Relaxed crystal structures

CaHfN2 (R-3m), no spin, relaxed in r2SCAN:
{"group": "R-3m", "cell": {"a": 3.279, "c": 16.747}, "sites": [["Ca", "3a", 0, 0, 0], ["Hf", "3b", 0, 0, 0.5], ["N", "6c", 0, 0, 0.2376]]}

SrHfN2 (R-3m), no spin, relaxed in r2SCAN:
{"group": "R-3m", "cell": {"a": 3.341, "c": 17.711}, "sites": [["Sr", "3a", 0, 0, 0], ["Hf", "3b", 0, 0, 0.5], ["N", "6c", 0, 0, 0.2328]]}

Hf4TaN4 (I4/m), relaxed in PBEsol:
{"group": "I4/m", "cell": {"a": 6.984, "c": 4.539}, "sites": [["Hf", "8h", 0.1989, 0.3992, 0], ["Ta", "2a", 0, 0, 0], ["N", "8h", 0.0981, 0.7006, 0]]}
